Relaxed point defects in Sc4AgS2 (Cmcm)

Each is one defect in a periodic cell, named by the atoms that it adds and removes. Nearby atoms may have rearranged, and its site needn't be the most stable one. Unless it was free, the lattice is the bulk crystal's, which may come from another functional.

One Ag vacancy (Ag9S20Sc40), relaxed in r2SCAN:
69
Lattice="-9.0998 -6.0228 0 18.1996 0 0 0 0 12.709" pbc="T T T"
Sc 3.65 -0.013 0
Sc 7.289 -0.01 0.004
Sc 10.911 -0.01 0.004
Sc 14.549 -0.013 0
S 5.482 -1.665 0.762
S 9.1 -1.666 0.786
S 12.717 -1.665 0.762
S -1.809 -1.614 0.768
S 1.809 -1.614 0.768
Sc -3.621 -3.246 1.52
Sc 3.621 -3.246 1.52
Sc 7.309 -3.315 1.559
Sc 10.891 -3.315 1.559
Sc 0 -3.245 1.552
Ag -5.412 -4.711 3.177
Ag -1.872 -4.703 3.177
Ag 1.872 -4.703 3.177
Ag 5.412 -4.711 3.177
Sc 5.476 -0.846 3.177
Sc 9.1 -0.753 3.177
Sc 12.724 -0.846 3.177
Sc 1.736 -0.705 3.177
Sc 16.464 -0.705 3.177
Sc 7.309 -3.315 4.795
Sc 10.891 -3.315 4.795
Sc -3.621 -3.246 4.835
Sc 0 -3.245 4.803
Sc 3.621 -3.246 4.835
S 5.482 -1.665 5.593
S 9.1 -1.666 5.569
S 12.717 -1.665 5.593
S -1.809 -1.614 5.587
S 1.809 -1.614 5.587
Sc 3.65 -0.013 6.355
Sc 7.289 -0.01 6.351
Sc 10.911 -0.01 6.351
Sc 14.549 -0.013 6.355
Sc 0 -0.064 6.552
S -3.635 -4.385 7.1
S 0 -4.382 7.089
S 3.635 -4.385 7.1
S 7.269 -4.383 7.099
S 10.931 -4.383 7.099
Sc -1.814 -2.76 7.866
Sc 1.814 -2.76 7.866
Sc 5.457 -2.757 7.879
Sc 9.1 -2.764 7.858
Sc 12.742 -2.757 7.879
Sc -7.27 -5.178 9.532
Sc -3.622 -5.197 9.532
Sc 0 -5.189 9.532
Sc 3.622 -5.197 9.532
Sc 7.27 -5.178 9.532
Ag 0 -1.302 9.532
Ag 3.633 -1.315 9.532
Ag 7.294 -1.33 9.532
Ag 10.905 -1.33 9.532
Ag 14.566 -1.315 9.532
Sc -1.814 -2.76 11.197
Sc 1.814 -2.76 11.197
Sc 5.457 -2.757 11.185
Sc 9.1 -2.764 11.205
Sc 12.742 -2.757 11.185
S -3.635 -4.385 11.963
S 0 -4.382 11.974
S 3.635 -4.385 11.963
S 7.269 -4.383 11.965
S 10.931 -4.383 11.965
Sc 0 -0.064 12.512

One S vacancy (Ag10S19Sc40), relaxed in r2SCAN:
69
Lattice="-9.0998 -6.0228 0 18.1996 0 0 0 0 12.709" pbc="T T T"
Sc 7.307 -0.048 0.052
Sc 10.893 -0.048 0.052
S -1.809 -1.64 0.75
S 1.809 -1.64 0.75
S 5.452 -1.645 0.755
S 12.748 -1.645 0.755
Sc -3.636 -3.258 1.519
Sc 0 -3.285 1.52
Sc 3.636 -3.258 1.519
Sc 7.316 -3.229 1.525
Sc 10.884 -3.229 1.525
Sc 9.1 -0.86 3.1
Ag -5.472 -4.697 3.157
Ag -1.807 -4.73 3.181
Ag 1.807 -4.73 3.181
Ag 5.472 -4.697 3.157
Ag 9.1 -4.67 3.151
Sc 1.807 -0.819 3.174
Sc 5.46 -0.837 3.172
Sc 12.74 -0.837 3.172
Sc 16.392 -0.819 3.174
Sc -3.635 -3.271 4.82
Sc 0 -3.262 4.831
Sc 3.635 -3.271 4.82
Sc 7.283 -3.256 4.825
Sc 10.917 -3.256 4.825
S -1.819 -1.638 5.601
S 1.819 -1.638 5.601
S 5.453 -1.642 5.602
S 9.1 -1.632 5.581
S 12.747 -1.642 5.602
Sc -1.819 -6.021 6.342
Sc 1.819 -6.021 6.342
Sc -5.463 -6.021 6.368
Sc 5.463 -6.021 6.368
Sc 9.1 -6.018 6.372
S -3.636 -4.379 7.105
S 0 -4.385 7.108
S 3.636 -4.379 7.105
S 7.279 -4.37 7.107
S 10.921 -4.37 7.107
Sc -1.814 -2.756 7.883
Sc 1.814 -2.756 7.883
Sc 5.453 -2.752 7.885
Sc 12.746 -2.752 7.885
Sc 9.1 -2.744 7.878
Sc -7.281 -5.17 9.542
Sc -3.633 -5.197 9.532
Sc 0 -5.211 9.538
Sc 3.633 -5.197 9.532
Sc 7.281 -5.17 9.542
Ag 0 -1.3 9.537
Ag 3.628 -1.309 9.541
Ag 7.276 -1.336 9.545
Ag 10.923 -1.336 9.545
Ag 14.571 -1.309 9.541
Sc -1.805 -2.77 11.189
Sc 1.805 -2.77 11.189
Sc 5.444 -2.773 11.202
Sc 12.755 -2.773 11.202
Sc 9.1 -2.7 11.242
S -3.61 -4.408 11.97
S 0 -4.427 11.969
S 3.61 -4.408 11.97
S 7.281 -4.362 11.966
S 10.918 -4.362 11.966
Sc 9.1 -6.009 12.689
Sc 3.638 -0.003 12.699
Sc 14.562 -0.003 12.699
